Relaxed structures from a DFT study of a stack of α-In2Se3-type Ga2Se3 (fourfold side down), α-In2Se3-type Ga2Se3 (fourfold side up) and α-In2Se3-type Ga2Se3 (fourfold side down) (bottom to top) in AbBcA BaCcB CaAbC stacking; sites lettered from the bottom, anions in capitals

They can include metastable forms, forms that only their symmetry keeps from distorting, and reference structures, such as a clean host or a free molecule. Many lattices were held, and may come from another functional.

A free-standing sheet (6 Ga and 9 Se atoms), relaxed in r2SCAN+rVV10:
15
Lattice="3.2704 -1.8882 0 3.2704 1.8882 0 0 0 40" pbc="T T F"
Se 0 0 7.329
Ga 2.18 0 8.461
Se 2.18 0 10.785
Ga 4.361 0 12.385
Se 0 0 13.618
Se 2.18 0 16.831
Ga 0 0 18.065
Se 4.361 0 19.663
Ga 4.361 0 21.987
Se 2.18 0 23.119
Se 4.361 0 26.408
Ga 0 0 27.539
Se 0 0 29.862
Ga 2.18 0 31.463
Se 4.361 0 32.696

A free-standing sheet (6 Ga and 9 Se atoms), relaxed in rev-vdW-DF2:
15
Lattice="3.2977 -1.9039 0 3.2977 1.9039 0 0 0 40" pbc="T T F"
Se 0 0 7.318
Ga 2.198 0 8.472
Se 2.198 0 10.826
Ga 4.397 0 12.426
Se 0 0 13.683
Se 2.198 0 16.775
Ga 0 0 18.034
Se 4.397 0 19.631
Ga 4.397 0 21.986
Se 2.198 0 23.142
Se 4.397 0 26.359
Ga 0 0 27.514
Se 0 0 29.867
Ga 2.198 0 31.468
Se 4.397 0 32.723

A free-standing sheet (6 Ga and 9 Se atoms), relaxed in optB86b-vdW:
15
Lattice="3.2911 -1.9001 0 3.2911 1.9001 0 0 0 40" pbc="T T F"
Se 0 0 7.321
Ga 2.194 0 8.477
Se 2.194 0 10.828
Ga 4.388 0 12.427
Se 0 0 13.684
Se 2.194 0 16.779
Ga 0 0 18.038
Se 4.388 0 19.634
Ga 4.388 0 21.987
Se 2.194 0 23.144
Se 4.388 0 26.355
Ga 0 0 27.512
Se 0 0 29.863
Ga 2.194 0 31.463
Se 4.388 0 32.718

A free-standing sheet (6 Ga and 9 Se atoms), relaxed in LDA:
15
Lattice="3.2352 -1.8678 0 3.2352 1.8678 0 0 0 40" pbc="T T F"
Se 0 0 7.59
Ga 2.157 0 8.727
Se 2.157 0 11.045
Ga 4.314 0 12.61
Se 0 0 13.852
Se 2.157 0 16.828
Ga 0 0 18.071
Se 4.314 0 19.633
Ga 4.314 0 21.953
Se 2.157 0 23.093
Se 4.314 0 26.19
Ga 0 0 27.329
Se 0 0 29.647
Ga 2.157 0 31.213
Se 4.314 0 32.449
